Relaxed structures: Fm-3m Al(111) on Pmmn TaNi3(001)

6 cells of Al(111) on 2 of TaNi3(001), with [1-21] along [010]; the film is strained by +3.5% and −0.5% in the plane and −1.0% along its normal. The learned potential PET-MAD placed the film on the substrate, for up to three pairs of terminations. DFT then relaxed up to 6 Å on each side of the interface, with the rest of the substrate held and the rest of the film rigid, and the same atoms of each slab alone.

The interface (Al36Ni36Ta12), relaxed in r2SCAN+rVV10:
84
Lattice="0 5.0429 0 -8.397 0 0 0 0 38.4" pbc="T T F"
Ni -6.298 1.278 6.599
Ni -2.1 1.278 6.599
Ni -6.297 3.763 6.599
Ni -2.098 3.763 6.599
Ni -4.198 2.52 7.249
Ni 0.001 2.52 7.249
Ta -8.395 0 7.403
Ta -4.196 0 7.403
Ta -6.297 2.522 8.73
Ta -2.099 2.522 8.73
Ni -6.296 0.001 8.912
Ni -2.098 0.001 8.912
Ni -8.396 1.249 9.593
Ni -4.197 1.249 9.593
Ni -8.396 3.792 9.592
Ni -4.197 3.792 9.592
Ni -6.297 1.267 11.024
Ni -2.098 1.267 11.024
Ni -6.298 3.776 11.024
Ni -2.099 3.776 11.024
Ni -4.199 2.521 11.736
Ni 0 2.521 11.736
Ta -4.199 0 11.874
Ta 0 0 11.874
Ta -6.298 2.521 13.226
Ta -2.099 2.521 13.226
Ni -6.298 0 13.364
Ni -2.099 0 13.364
Ni -4.192 1.258 14.096
Ni -0.008 1.258 14.097
Ni -4.192 3.785 14.096
Ni -0.008 3.785 14.097
Ni -6.3 1.259 15.48
Ni -2.102 1.267 15.526
Ni -6.3 3.788 15.478
Ni -2.101 3.778 15.525
Ni -4.182 2.523 16.245
Ni -0.023 2.522 16.247
Ta -8.356 0.001 16.38
Ta -4.244 0.001 16.379
Ta -6.301 2.528 17.58
Ni -2.102 0 17.686
Ta -2.104 2.528 17.782
Ni -6.303 0.026 18.241
Ni -4.197 1.285 18.618
Ni -0.01 1.286 18.621
Ni -8.379 3.764 18.628
Ni -4.225 3.765 18.626
Al -2.111 0.01 19.983
Al -6.315 2.563 20.306
Al -7.665 0.028 20.492
Al -4.955 0.028 20.488
Al -3.468 2.535 20.543
Al -0.758 2.535 20.543
Al -7.71 1.71 22.732
Al -4.916 1.71 22.73
Al -2.114 1.685 22.738
Al -6.312 4.207 22.721
Al -3.497 4.25 22.715
Al -0.732 4.251 22.714
Al -6.312 0.865 24.995
Al -3.513 0.865 24.995
Al -0.714 0.865 24.995
Al -7.712 3.386 24.995
Al -4.913 3.386 24.995
Al -2.114 3.386 24.995
Al -7.712 0.024 27.27
Al -4.913 0.024 27.27
Al -2.114 0.024 27.27
Al -6.312 2.546 27.27
Al -3.513 2.546 27.27
Al -0.714 2.546 27.27
Al -7.71 1.676 29.539
Al -4.911 1.676 29.539
Al -2.112 1.676 29.539
Al -6.31 4.198 29.539
Al -3.511 4.198 29.539
Al -0.712 4.198 29.539
Al -6.314 0.819 31.837
Al -3.514 0.819 31.837
Al -0.715 0.819 31.837
Al -7.713 3.341 31.837
Al -4.914 3.341 31.837
Al -2.115 3.341 31.837

The strained slab of Fm-3m Al(111) alone (Al36), relaxed in r2SCAN+rVV10:
36
Lattice="0 5.0429 0 -8.397 0 0 0 0 25.6" pbc="T T F"
Al -7.726 0.046 7.098
Al -4.927 0.046 7.098
Al -2.128 0.046 7.098
Al -6.327 2.568 7.099
Al -3.527 2.568 7.098
Al -0.729 2.568 7.098
Al -7.726 1.718 9.431
Al -4.927 1.718 9.431
Al -2.128 1.718 9.431
Al -6.327 4.239 9.431
Al -3.528 4.239 9.432
Al -0.729 4.239 9.431
Al -6.326 0.869 11.662
Al -3.527 0.869 11.662
Al -0.728 0.869 11.662
Al -7.726 3.391 11.662
Al -4.927 3.391 11.662
Al -2.128 3.391 11.662
Al -7.726 0.029 13.937
Al -4.927 0.029 13.937
Al -2.128 0.029 13.937
Al -6.326 2.55 13.937
Al -3.527 2.55 13.937
Al -0.728 2.55 13.937
Al -7.724 1.681 16.205
Al -4.925 1.681 16.205
Al -2.126 1.681 16.205
Al -6.324 4.202 16.205
Al -3.525 4.202 16.205
Al -0.726 4.202 16.205
Al -6.327 0.824 18.504
Al -3.528 0.824 18.504
Al -0.729 0.824 18.504
Al -7.727 3.345 18.504
Al -4.928 3.345 18.504
Al -2.129 3.345 18.504
